Relaxed structures from a DFT study of interstitial H in amorphous In-Ga oxide (In:Ga = 1:2)

They can include metastable forms and reference structures, such as a clean host or a free molecule. Learned potentials proposed many of the starting structures, and made any amorphous part.

A periodic cell (Ga48HIn24O108, charge +1), relaxed in HSE06:
181
Lattice="13.0655 0 0 0 13.0655 0 0 0 13.0655" pbc="T T T"
O 11.793 0.242 0.023
O 4.297 7.634 0.105
O 7.399 8.987 0.274
O 7.37 4.196 0.506
O 12.243 8.1 0.52
Ga 7.437 2.357 0.566
O 3.874 2.62 0.741
O 1.352 1.085 0.922
O 9.249 2.158 0.911
O 11.706 5.294 1.057
O 2.977 5.62 1.152
H 2.75 10.989 1.16
Ga 0.562 5.144 1.293
O 6.61 6.623 1.348
O 11.046 10.911 1.301
O 1.872 8.43 1.385
O 7.84 12.247 1.418
In 3.289 0.426 1.472
Ga 11.845 12.533 1.716
O 11.746 2.379 1.765
Ga 3.208 3.913 1.842
Ga 3.35 7.345 1.813
O 2.368 11.549 1.892
Ga 7.572 5.239 2.037
O 5.605 9.469 2.043
O 1.388 3.754 2.115
Ga 7.228 8.472 2.091
Ga 9.307 11.295 2.065
O 6.642 1.831 2.216
Ga 13.019 8.092 2.226
Ga 10.173 1.783 2.445
O 5.024 12.459 2.443
Ga 6.735 0.015 2.709
In 0.608 1.951 2.697
Ga 10.957 5.737 2.746
O 0.619 6.428 2.657
O 8.768 9.696 2.652
O 10.223 12.901 2.732
O 9.259 5.114 2.773
O 11.188 7.569 2.964
O 13.041 12.828 3.017
Ga 4.873 10.712 3.132
O 2.635 1.148 3.346
O 4.239 7.041 3.303
O 0.24 9.587 3.276
O 8.009 7.471 3.443
Ga 1.733 10.703 3.401
Ga 5.887 2.956 3.53
O 4.163 3.69 3.451
O 6.898 4.454 3.599
Ga 9.668 8.374 3.8
O 11.854 4.726 3.998
O 3.351 10.153 4.049
O 7.801 12.649 4.138
O 10.006 2.107 4.229
O 12.743 2.002 4.61
In 0.581 5.752 4.637
In 8.34 5.646 4.73
O 5.696 10.97 4.752
Ga 0.061 0.152 4.875
O 5.588 1.675 4.855
O 1.664 4.053 4.929
O 10.4 9.752 4.888
In 9.681 0.221 5.002
In 12.34 10.22 5.039
O 1.018 11.428 5.021
In 3.496 0.883 5.146
Ga 11.2 3.368 5.068
Ga 3.968 7.031 5.053
Ga 3.45 4.067 5.166
O 2.137 7.1 5.329
O 9.755 7.081 5.304
Ga 7.248 11.479 5.558
O 9.592 4.281 5.813
O 11.662 12.444 5.801
O 4.455 5.385 5.956
O 4.918 8.261 6.03
In 4.246 10.232 6.05
O 1.44 0.675 6.051
O 7.601 9.614 6.056
O 7.063 6.366 6.227
O 12.629 6.434 6.302
O 9.023 11.851 6.319
O 3.327 2.63 6.368
O 8.429 1.533 6.548
Ga 6.53 1.634 6.458
In 0.976 2.733 6.524
O 3.791 12.38 6.526
Ga 6.669 8.12 6.583
Ga 10.81 6.728 6.711
O 12.039 3.397 6.754
O 6.867 3.572 6.844
O 12.96 9.314 6.773
In 9.482 9.819 6.804
O 6.618 12.668 6.908
Ga 8.715 3.334 7.073
Ga 5.962 5.172 7.143
In 1.457 7.934 7.063
In 1.803 11.874 7.106
O 2.538 9.844 7.265
O 1.457 4.682 7.625
O 10.444 8.228 7.763
Ga 11.653 12.331 7.767
O 5.405 1.46 7.911
Ga 12.851 5.372 8.007
Ga 5.059 12.58 8.019
O 5.048 10.604 8.085
In 8.518 13.011 8.085
Ga 3.891 2.423 8.189
O 10.992 5.597 8.158
O 10.845 10.705 8.202
O 10.584 0.636 8.259
Ga 11.96 9.139 8.292
O 3.062 7.307 8.412
O 6.884 8.269 8.403
O 0.264 12.008 8.396
O 0.402 1.947 8.519
O 4.163 4.201 8.638
In 11.527 2.558 8.658
O 9.537 3.244 8.733
Ga 2.748 5.472 8.694
O 0.267 7.14 8.685
O 2.986 0.942 8.764
O 6.383 5.65 8.884
O 8.247 11.165 9.008
In 3.513 9.289 9.149
In 6.59 10.053 9.53
O 7.716 1.123 9.623
Ga 7.517 7.059 9.648
O 12.427 4.313 9.723
Ga 1.548 1.325 9.774
O 12.708 9.343 9.936
O 5.348 12.597 9.893
Ga 10.804 5.532 10.028
O 9.06 6.171 10.07
O 2.47 10.876 10.074
Ga 8.776 2.484 10.243
In 5.635 4.365 10.312
O 1.984 5.345 10.342
In 9.731 10.57 10.335
Ga 0.28 7.654 10.456
O 8.19 8.897 10.537
In 0.386 11.27 10.465
Ga 6.156 1.044 10.598
O 11.374 11.869 10.627
O 4.938 2.408 10.741
O 4.952 9.458 10.669
O 0.901 0.162 11.03
O 2.117 2.656 11.022
O 7.538 3.604 10.951
Ga 0.728 4.059 11.089
O 11.857 6.755 11.083
O 10.197 1.777 11.201
In 3.983 11.691 11.304
O 6.876 6.631 11.464
O 1.785 7.974 11.485
Ga 10.538 0.029 11.688
O 10.387 4.579 11.71
O 4.62 5.176 11.928
In 8.435 5.254 11.94
O 9.017 12.065 11.858
Ga 3.606 2.156 12.035
O 12.784 2.718 12
O 10.3 9.419 11.989
In 2.747 6.15 12.114
Ga 8.719 8.412 12.241
O 5.986 11.367 12.224
O 3.696 0.348 12.437
O 6.911 1.062 12.386
Ga 0.368 1.084 12.516
O 0.341 10.398 12.499
O 0.862 5.247 12.573
Ga 7.419 12.331 12.692
Ga 11.28 6.618 12.837
Ga 1.841 9.312 12.802
In 10.984 3.032 12.928
Ga 5.677 6.396 12.851
In 5.351 9.512 12.927
O 3.349 10.369 12.895
O 9.45 6.878 12.981
Ga 11.732 9.802 13.02

A periodic cell (Ga48HIn24O108, charge +1), relaxed in r2SCAN:
181
Lattice="13.0655 0 0 0 13.0655 0 0 0 13.0655" pbc="T T T"
O 11.771 0.28 0.005
O 4.314 7.621 0.068
O 7.422 9 0.274
Ga 7.388 2.349 0.522
O 7.292 4.191 0.495
O 12.197 8.088 0.544
O 3.885 2.703 0.735
O 1.348 1.115 0.925
O 9.211 2.157 0.863
O 11.699 5.294 1.091
O 2.894 5.717 1.199
Ga 0.577 5.235 1.302
O 6.583 6.612 1.324
O 11.009 10.897 1.321
In 3.242 0.319 1.444
O 7.778 12.192 1.359
O 2.18 8.719 1.544
Ga 11.755 12.563 1.694
O 11.701 2.409 1.779
Ga 3.181 3.965 1.834
Ga 3.526 7.4 1.83
Ga 7.49 5.205 2.047
O 5.548 9.373 1.985
O 1.972 11.613 1.995
O 1.358 3.813 2.119
Ga 7.199 8.427 2.069
Ga 9.244 11.281 2.084
O 6.597 1.799 2.175
Ga 12.591 8.021 2.344
Ga 10.105 1.822 2.432
H 1.23 12.154 2.376
O 4.979 12.378 2.36
O 0.565 6.536 2.649
In 0.584 2.003 2.709
Ga 10.858 5.622 2.743
O 8.683 9.697 2.717
O 10.151 12.921 2.7
Ga 6.686 13.048 2.66
O 9.179 4.99 2.772
Ga 1.878 10.023 2.933
O 10.944 7.476 2.995
O 12.971 12.905 2.977
Ga 4.882 10.642 3.087
O 2.623 1.164 3.299
O 4.349 6.958 3.326
O 0.146 9.459 3.281
O 4.118 3.693 3.442
O 7.932 7.418 3.447
Ga 5.822 2.916 3.493
O 6.814 4.428 3.604
Ga 9.521 8.386 3.913
O 11.832 4.719 4.007
O 3.363 10.014 3.97
O 7.779 12.614 4.076
O 9.952 2.134 4.216
O 12.706 2.004 4.624
In 0.568 5.768 4.617
In 8.278 5.593 4.745
O 5.659 10.974 4.709
O 5.556 1.621 4.809
Ga 0.061 0.128 4.881
O 1.628 4.048 4.916
O 10.404 9.72 4.936
In 9.667 0.227 4.987
In 3.444 0.867 5.127
Ga 11.2 3.341 5.082
Ga 3.979 7.023 5.063
In 12.347 10.253 5.054
O 0.941 11.457 5.08
Ga 3.42 4.069 5.157
O 2.133 7.127 5.274
O 9.635 7.09 5.378
Ga 7.237 11.452 5.508
O 9.589 4.282 5.817
O 11.602 12.522 5.82
O 7.614 9.579 5.942
O 4.401 5.384 5.978
In 4.22 10.228 6.022
O 1.437 0.713 6.054
O 4.908 8.262 6.05
O 6.992 6.343 6.207
O 12.605 6.462 6.292
O 8.994 11.835 6.291
Ga 6.506 1.619 6.411
O 3.331 2.638 6.363
O 8.411 1.526 6.522
In 0.965 2.739 6.546
O 3.758 12.354 6.508
Ga 6.676 8.112 6.561
Ga 10.773 6.745 6.722
O 12.027 3.417 6.781
O 6.837 3.565 6.8
O 12.958 9.319 6.798
In 9.435 9.824 6.875
O 6.592 12.649 6.859
In 1.443 7.922 7.044
In 1.738 11.821 7.05
Ga 8.687 3.33 7.059
Ga 5.908 5.153 7.152
O 2.537 9.814 7.248
O 1.448 4.701 7.622
O 10.426 8.225 7.818
Ga 11.644 12.358 7.782
O 5.41 1.458 7.888
Ga 12.835 5.384 8
Ga 5.031 12.571 7.976
O 5.062 10.596 8.081
In 8.488 12.998 8.055
Ga 3.907 2.441 8.184
O 10.976 5.6 8.151
O 10.868 10.709 8.218
O 10.546 0.64 8.299
Ga 11.975 9.109 8.318
O 3.06 7.293 8.379
O 6.994 8.311 8.359
O 0.262 12.066 8.415
O 0.387 1.971 8.553
O 4.189 4.233 8.616
In 11.501 2.565 8.697
O 9.502 3.266 8.72
Ga 2.75 5.477 8.69
O 0.237 7.174 8.704
O 2.999 0.971 8.771
O 6.415 5.665 8.862
O 8.273 11.11 8.939
In 3.538 9.273 9.119
O 7.702 1.103 9.611
Ga 7.547 7.083 9.63
In 6.593 10.068 9.581
O 12.413 4.346 9.736
Ga 1.562 1.35 9.781
O 5.316 12.625 9.847
Ga 10.821 5.578 10.022
O 12.712 9.368 9.971
O 2.484 10.872 10.046
O 9.067 6.159 10.088
Ga 8.757 2.471 10.213
In 5.663 4.416 10.325
O 1.953 5.42 10.336
In 9.782 10.577 10.294
Ga 0.313 7.688 10.494
O 8.205 8.867 10.549
In 0.41 11.29 10.457
Ga 6.127 1.062 10.565
O 4.985 9.251 10.623
O 11.415 11.907 10.611
O 4.938 2.448 10.712
O 2.131 2.714 11.009
O 7.554 3.583 10.986
O 0.974 0.168 11.057
O 10.23 1.833 11.148
Ga 0.727 4.088 11.089
O 11.85 6.816 11.076
In 3.961 11.773 11.258
O 6.824 6.537 11.409
Ga 10.553 0.071 11.637
O 1.761 8.046 11.615
O 10.454 4.684 11.79
O 9.042 12.097 11.788
Ga 3.622 2.237 12.045
O 12.791 2.727 11.986
O 4.561 5.125 11.955
In 8.44 5.254 11.961
O 10.33 9.455 11.98
O 6.111 11.282 11.961
In 2.732 6.199 12.128
Ga 8.767 8.447 12.257
O 3.737 0.412 12.434
O 6.874 1.037 12.356
Ga 0.372 1.094 12.514
O 0.366 10.451 12.549
O 0.824 5.291 12.567
Ga 7.435 12.315 12.614
Ga 5.663 6.348 12.824
Ga 11.251 6.549 12.806
In 5.381 9.499 12.822
O 3.472 10.472 12.834
In 10.992 3.044 12.931
Ga 1.94 9.479 12.861
O 9.43 6.895 13.012
Ga 11.761 9.814 13.027

A periodic cell (Ga48HIn24O108, charge +1), relaxed in HSE06:
181
Lattice="13.0655 0 0 0 13.0655 0 0 0 13.0655" pbc="T T T"
O 11.772 0.268 0.002
O 4.333 7.64 0.07
O 7.418 8.988 0.267
Ga 7.396 2.345 0.541
O 7.324 4.183 0.485
O 12.192 8.092 0.546
O 3.881 2.711 0.721
O 1.35 1.104 0.915
O 9.213 2.157 0.885
O 11.698 5.311 1.089
O 2.937 5.705 1.184
Ga 0.559 5.209 1.306
O 6.591 6.607 1.324
O 11.018 10.9 1.309
O 7.791 12.204 1.378
In 3.231 0.288 1.45
O 2.185 8.701 1.528
Ga 11.762 12.559 1.691
O 11.706 2.4 1.757
Ga 3.187 3.957 1.83
Ga 3.537 7.384 1.815
Ga 7.494 5.195 2.035
O 5.578 9.396 1.999
O 1.958 11.607 1.997
O 1.367 3.806 2.122
Ga 7.211 8.429 2.067
Ga 9.26 11.28 2.071
O 6.594 1.8 2.186
Ga 12.613 8.007 2.334
Ga 10.128 1.802 2.43
H 1.217 12.138 2.387
O 4.985 12.377 2.383
In 0.593 1.99 2.687
Ga 10.863 5.629 2.742
O 0.572 6.516 2.65
O 8.709 9.696 2.701
O 10.161 12.911 2.7
Ga 6.69 13.05 2.671
O 9.178 5.03 2.775
Ga 1.905 10.001 2.9
O 10.966 7.478 2.992
O 12.974 12.899 2.973
Ga 4.899 10.644 3.109
O 2.636 1.152 3.291
O 4.325 6.99 3.337
O 0.184 9.43 3.284
O 4.122 3.7 3.444
Ga 5.824 2.921 3.502
O 7.94 7.442 3.457
O 6.83 4.423 3.595
Ga 9.542 8.384 3.893
O 11.832 4.729 4.006
O 3.363 10.04 3.968
O 7.768 12.622 4.098
O 9.966 2.12 4.209
O 12.719 2.014 4.585
In 0.569 5.775 4.625
In 8.288 5.611 4.736
O 5.661 10.96 4.738
O 5.55 1.638 4.824
Ga 0.035 0.145 4.879
O 1.634 4.074 4.936
O 10.435 9.726 4.91
In 9.647 0.235 4.997
In 12.382 10.211 5.041
In 3.434 0.876 5.124
Ga 11.196 3.341 5.06
Ga 3.977 7.029 5.074
O 0.897 11.478 5.111
Ga 3.425 4.076 5.157
O 2.136 7.123 5.307
O 9.66 7.089 5.368
Ga 7.23 11.46 5.532
O 9.573 4.273 5.798
O 11.574 12.581 5.827
O 1.427 0.729 6.04
O 4.416 5.385 5.976
O 4.909 8.273 6.048
O 7.622 9.589 5.981
In 4.207 10.233 6.03
O 7.005 6.35 6.204
O 3.323 2.64 6.349
O 12.614 6.449 6.297
O 8.988 11.841 6.301
Ga 6.5 1.623 6.422
O 8.403 1.524 6.527
In 0.957 2.748 6.533
O 3.745 12.366 6.506
Ga 6.675 8.117 6.559
Ga 10.792 6.746 6.72
O 12.012 3.379 6.751
O 6.84 3.564 6.817
O 12.959 9.289 6.79
In 9.474 9.83 6.823
O 6.59 12.658 6.876
In 1.729 11.848 7.043
Ga 8.688 3.327 7.051
Ga 5.928 5.16 7.147
In 1.458 7.929 7.066
O 2.531 9.835 7.256
O 1.445 4.691 7.639
O 10.441 8.24 7.788
Ga 11.631 12.37 7.769
O 5.389 1.459 7.882
Ga 12.852 5.403 8.022
Ga 5.025 12.578 7.982
O 5.054 10.604 8.072
In 8.487 13.003 8.066
Ga 3.887 2.441 8.165
O 10.994 5.605 8.153
O 10.851 10.72 8.201
O 10.539 0.639 8.325
Ga 11.965 9.148 8.307
O 3.059 7.307 8.408
O 6.964 8.281 8.365
O 0.247 12.045 8.399
O 0.375 1.972 8.538
O 4.168 4.22 8.627
In 11.499 2.571 8.66
O 9.507 3.253 8.712
Ga 2.744 5.48 8.703
O 0.274 7.155 8.715
O 2.976 0.985 8.764
O 6.396 5.652 8.872
O 8.25 11.151 8.986
In 3.534 9.297 9.125
In 6.599 10.043 9.534
O 7.686 1.116 9.604
Ga 7.543 7.061 9.626
O 12.411 4.335 9.737
Ga 1.542 1.354 9.774
O 12.724 9.362 9.948
O 5.295 12.633 9.856
Ga 10.826 5.565 10.026
O 9.073 6.152 10.071
O 2.476 10.863 10.076
Ga 8.75 2.473 10.208
In 5.641 4.384 10.31
In 9.749 10.583 10.315
O 1.968 5.386 10.352
Ga 0.308 7.688 10.492
O 8.214 8.884 10.529
In 0.4 11.289 10.451
Ga 6.123 1.057 10.575
O 4.987 9.333 10.62
O 11.397 11.879 10.622
O 4.932 2.435 10.742
O 7.547 3.605 10.95
O 0.93 0.171 11.036
O 2.108 2.685 11.029
Ga 0.72 4.077 11.098
O 11.861 6.797 11.082
O 10.19 1.813 11.175
In 3.976 11.751 11.272
O 6.876 6.597 11.426
Ga 10.548 0.057 11.642
O 1.756 8.014 11.618
O 10.439 4.663 11.785
O 9.039 12.089 11.82
O 4.596 5.182 11.917
In 8.441 5.25 11.94
O 12.773 2.721 11.989
O 10.319 9.444 11.978
O 6.074 11.326 12.043
Ga 3.603 2.204 12.053
In 2.738 6.177 12.129
Ga 8.748 8.432 12.235
O 6.89 1.051 12.359
O 3.714 0.385 12.451
Ga 0.366 1.094 12.508
O 0.362 10.422 12.526
O 0.846 5.263 12.582
Ga 7.434 12.33 12.637
Ga 5.686 6.388 12.806
Ga 11.247 6.562 12.809
Ga 1.94 9.46 12.839
In 5.385 9.524 12.848
O 3.463 10.454 12.837
In 10.97 3.021 12.915
O 9.431 6.888 12.985
Ga 11.752 9.811 13.016

A periodic cell (Ga48HIn24O108, charge +1), relaxed in r2SCAN:
181
Lattice="13.0655 0 0 0 13.0655 0 0 0 13.0655" pbc="T T T"
O 11.901 0.275 0.002
O 4.279 7.674 0.084
O 7.366 8.962 0.248
Ga 1.846 10.074 0.412
O 7.428 4.142 0.492
O 12.221 8.095 0.517
Ga 7.529 2.301 0.572
O 3.823 2.594 0.678
O 1.216 0.746 0.939
O 9.328 2.026 0.902
O 11.701 5.287 1.021
O 2.967 5.652 1.142
Ga 0.564 5.16 1.192
O 11.325 10.998 1.322
In 3.324 0.45 1.361
O 6.554 6.591 1.369
O 7.879 12.147 1.389
Ga 12.791 12.31 1.429
O 1.853 8.548 1.46
Ga 3.238 7.383 1.687
O 11.773 2.501 1.787
Ga 3.201 3.92 1.762
O 1.328 11.278 1.8
O 1.376 3.681 1.884
Ga 7.525 5.192 2.013
Ga 9.541 11.327 2.019
Ga 7.355 8.553 2.063
O 5.609 9.366 2.137
O 6.612 1.783 2.16
Ga 12.843 8.028 2.28
O 4.99 12.402 2.303
Ga 10.358 1.546 2.416
O 8.945 9.671 2.492
O 0.647 6.416 2.579
Ga 6.747 13.018 2.62
In 0.568 1.999 2.736
Ga 10.909 5.66 2.707
O 9.194 5.128 2.772
O 10.062 12.836 2.922
O 11.108 7.49 2.966
O 12.736 0.059 3.076
H 4.957 7.904 3.114
Ga 4.841 10.713 3.111
O 2.628 1.086 3.248
O 4.231 7.261 3.271
O 4.152 3.689 3.354
Ga 5.87 2.907 3.477
O 7.947 7.543 3.481
O 0.138 9.304 3.541
Ga 1.565 10.491 3.455
O 6.84 4.434 3.581
Ga 9.638 8.365 3.837
O 3.273 10.199 3.941
O 11.834 4.719 3.978
O 10.074 2.102 4.18
O 7.612 12.731 4.185
In 0.54 5.754 4.579
O 12.768 2.092 4.732
In 8.293 5.613 4.734
O 5.503 1.693 4.832
O 1.655 4.047 4.767
O 5.587 10.997 4.751
Ga 13.053 0.174 4.896
In 9.585 0.237 4.96
O 10.256 9.735 4.96
O 0.903 11.411 4.976
In 3.445 0.822 5.103
Ga 11.186 3.362 5.071
Ga 3.429 4.019 5.072
Ga 3.922 7.002 5.141
In 12.17 10.284 5.111
O 2.113 7.12 5.222
O 9.687 7.065 5.32
Ga 7.167 11.493 5.54
O 9.575 4.267 5.799
O 4.427 5.351 5.857
O 4.933 8.276 5.916
O 11.622 12.452 5.851
O 1.429 0.633 6.02
O 7.521 9.625 5.995
In 4.236 10.227 6.141
O 6.974 6.336 6.201
O 12.608 6.501 6.242
O 3.278 2.62 6.306
O 8.958 11.861 6.297
Ga 6.508 1.619 6.4
O 8.407 1.544 6.523
In 0.965 2.734 6.475
O 3.737 12.362 6.524
Ga 6.662 8.102 6.556
Ga 10.779 6.78 6.707
O 12.053 3.543 6.792
O 6.841 3.574 6.797
O 12.926 9.388 6.809
In 9.332 9.858 6.923
O 6.571 12.689 6.888
In 1.373 7.925 6.992
Ga 8.686 3.339 7.067
In 1.735 11.783 7.058
Ga 5.894 5.131 7.169
O 2.508 9.784 7.299
O 1.456 4.683 7.508
O 10.388 8.255 7.79
Ga 11.63 12.374 7.801
O 5.415 1.488 7.884
Ga 12.807 5.316 7.903
Ga 5.016 12.605 8.013
Ga 3.914 2.462 8.118
O 10.962 5.636 8.133
O 5.05 10.662 8.093
In 8.48 13.016 8.06
O 3.091 7.245 8.231
O 10.809 10.746 8.22
O 10.546 0.677 8.268
Ga 11.905 9.178 8.304
O 6.925 8.31 8.364
O 0.255 12.062 8.4
O 0.392 1.957 8.469
O 4.256 4.26 8.482
Ga 2.748 5.455 8.579
O 0.251 7.099 8.63
O 3.027 0.994 8.74
In 11.514 2.578 8.667
O 9.522 3.287 8.722
O 6.427 5.688 8.866
O 8.23 11.112 8.934
In 3.226 9.082 9.41
In 6.507 10.075 9.544
O 7.745 1.12 9.632
Ga 7.544 7.109 9.634
Ga 1.553 1.324 9.703
O 12.433 4.34 9.698
O 12.69 9.364 9.928
O 5.361 12.651 9.879
Ga 10.826 5.587 9.998
O 2.461 10.953 10.038
O 9.078 6.217 10.086
Ga 8.817 2.479 10.236
In 5.684 4.439 10.32
O 2.092 5.238 10.259
In 9.724 10.63 10.324
Ga 0.316 7.68 10.385
In 0.393 11.294 10.446
O 8.152 8.9 10.542
Ga 6.179 1.081 10.596
O 11.397 11.909 10.588
O 4.971 2.474 10.682
O 4.866 9.434 10.696
O 7.576 3.601 10.947
O 0.893 0.212 10.985
O 2.081 2.637 11.016
Ga 0.754 4.12 11.046
O 11.867 6.828 11.041
O 1.999 8.034 11.03
O 10.295 1.833 11.166
In 4.018 11.701 11.24
O 6.83 6.573 11.434
Ga 10.631 0.07 11.711
O 10.447 4.667 11.73
O 9.077 12.13 11.823
Ga 3.631 2.204 11.938
O 4.581 5.175 11.943
In 8.452 5.265 11.935
In 2.763 6.29 11.962
O 10.28 9.487 12.008
O 12.851 2.876 12.11
O 6.117 11.304 12.057
Ga 8.734 8.442 12.233
O 3.711 0.392 12.348
O 6.912 1.045 12.385
Ga 0.4 1.199 12.441
O 0.876 5.424 12.476
O 0.332 10.497 12.482
Ga 7.475 12.317 12.664
Ga 11.27 6.605 12.783
Ga 5.657 6.4 12.855
In 5.349 9.546 12.921
In 10.981 3.085 12.973
O 9.44 6.909 12.991
Ga 11.746 9.804 13.019
O 3.509 10.648 13.056

A periodic cell (Ga48HIn24O108, charge +1), relaxed in HSE06:
181
Lattice="13.0655 0 0 0 13.0655 0 0 0 13.0655" pbc="T T T"
O 4.294 7.687 0.083
O 7.358 8.951 0.252
Ga 1.833 10.066 0.399
O 7.461 4.133 0.487
O 12.209 8.11 0.525
Ga 7.538 2.296 0.584
O 3.804 2.601 0.677
O 1.227 0.76 0.932
O 9.33 2.023 0.921
O 11.695 5.307 1.021
O 2.998 5.655 1.135
Ga 0.542 5.151 1.203
O 11.308 11.009 1.305
In 3.331 0.476 1.373
O 6.554 6.577 1.367
O 1.854 8.541 1.449
O 7.88 12.161 1.397
Ga 12.779 12.307 1.423
Ga 3.248 7.39 1.672
O 11.772 2.494 1.77
Ga 3.199 3.928 1.767
O 1.301 11.267 1.78
O 1.377 3.695 1.915
Ga 7.529 5.186 2.005
Ga 9.536 11.336 2.02
Ga 7.358 8.572 2.072
O 6.608 1.786 2.166
O 5.616 9.382 2.151
Ga 12.852 8.029 2.276
O 4.99 12.411 2.322
Ga 10.367 1.545 2.423
O 8.946 9.683 2.495
O 0.641 6.414 2.584
Ga 6.745 13.023 2.626
In 0.566 1.992 2.711
Ga 10.909 5.671 2.707
O 9.191 5.161 2.775
O 10.058 12.838 2.931
O 11.114 7.497 2.962
O 12.74 0.062 3.063
H 4.94 7.936 3.112
Ga 4.844 10.725 3.129
O 2.635 1.082 3.253
O 4.217 7.296 3.273
O 4.153 3.697 3.358
Ga 1.565 10.503 3.439
Ga 5.87 2.914 3.484
O 7.954 7.563 3.484
O 0.147 9.308 3.531
O 6.856 4.427 3.575
Ga 9.647 8.366 3.828
O 3.268 10.229 3.936
O 11.834 4.73 3.975
O 10.095 2.087 4.189
O 7.605 12.724 4.19
In 0.54 5.766 4.583
O 12.791 2.099 4.707
In 8.301 5.626 4.728
O 5.501 1.705 4.84
O 1.659 4.08 4.797
O 5.588 10.978 4.773
Ga 13.047 0.184 4.884
O 10.283 9.736 4.943
In 9.571 0.236 4.957
O 0.895 11.415 4.964
In 3.439 0.829 5.108
Ga 11.187 3.37 5.059
Ga 3.431 4.031 5.075
Ga 3.926 7.013 5.142
In 12.192 10.271 5.105
O 2.12 7.12 5.253
O 9.701 7.063 5.316
Ga 7.16 11.5 5.558
O 9.563 4.262 5.786
O 11.626 12.454 5.842
O 4.438 5.36 5.853
O 4.933 8.282 5.929
O 1.424 0.632 6.011
O 7.53 9.633 6.027
O 6.982 6.341 6.194
O 12.614 6.487 6.246
In 4.241 10.232 6.167
O 3.271 2.623 6.293
O 8.957 11.867 6.299
Ga 6.507 1.624 6.405
O 8.404 1.544 6.522
In 0.96 2.737 6.461
O 3.729 12.372 6.526
Ga 6.665 8.104 6.557
Ga 10.794 6.779 6.705
O 12.048 3.525 6.771
O 6.845 3.575 6.809
O 12.933 9.37 6.797
In 9.366 9.862 6.879
O 6.579 12.708 6.894
In 1.394 7.936 7.012
In 1.729 11.782 7.032
Ga 8.688 3.336 7.059
Ga 5.909 5.137 7.165
O 2.515 9.797 7.31
O 1.453 4.663 7.532
O 10.406 8.268 7.762
Ga 11.632 12.373 7.785
O 5.401 1.493 7.875
Ga 12.819 5.324 7.911
Ga 5.022 12.618 8.017
Ga 3.903 2.471 8.099
O 10.978 5.639 8.136
O 5.082 10.691 8.077
In 8.486 13.018 8.063
O 10.8 10.751 8.204
O 10.551 0.669 8.269
O 3.082 7.25 8.273
Ga 11.905 9.204 8.29
O 0.379 1.949 8.45
O 6.914 8.285 8.367
O 0.253 12.03 8.379
O 4.244 4.258 8.487
In 11.514 2.58 8.629
Ga 2.736 5.452 8.599
O 0.284 7.077 8.631
O 3.014 1.025 8.742
O 9.528 3.267 8.712
O 6.417 5.678 8.872
O 8.217 11.143 8.969
In 3.207 9.059 9.471
In 6.511 10.051 9.505
O 7.736 1.127 9.623
Ga 7.545 7.093 9.635
Ga 1.536 1.331 9.693
O 12.428 4.324 9.696
O 12.711 9.351 9.901
O 5.332 12.673 9.891
Ga 10.829 5.568 10.004
O 9.084 6.207 10.074
O 2.457 10.924 10.083
Ga 8.814 2.477 10.231
In 5.675 4.422 10.309
O 2.096 5.203 10.277
In 9.696 10.63 10.339
Ga 0.31 7.668 10.378
In 0.388 11.287 10.438
O 8.151 8.905 10.532
Ga 6.179 1.084 10.601
O 11.384 11.877 10.594
O 4.973 2.474 10.713
O 4.881 9.454 10.683
O 7.571 3.612 10.92
O 0.87 0.207 10.96
O 2.057 2.607 11.043
O 1.992 7.99 11.042
Ga 0.739 4.106 11.056
O 11.879 6.801 11.051
O 10.26 1.804 11.188
In 4.023 11.698 11.253
O 6.867 6.602 11.447
Ga 10.631 0.049 11.711
O 10.428 4.629 11.719
O 9.078 12.116 11.847
Ga 3.62 2.183 11.942
O 4.606 5.214 11.914
In 8.454 5.256 11.92
In 2.763 6.257 11.97
O 10.269 9.472 12.001
O 12.832 2.857 12.104
O 6.093 11.325 12.104
Ga 8.714 8.428 12.221
O 3.702 0.381 12.37
O 6.929 1.051 12.384
Ga 0.411 1.191 12.429
O 0.891 5.39 12.496
O 0.322 10.474 12.463
Ga 7.473 12.323 12.674
Ga 5.673 6.424 12.845
Ga 11.268 6.628 12.791
In 5.349 9.558 12.932
In 10.966 3.054 12.955
O 9.44 6.901 12.964
Ga 11.731 9.811 13.01
O 3.498 10.621 13.042
O 11.916 0.259 13.054
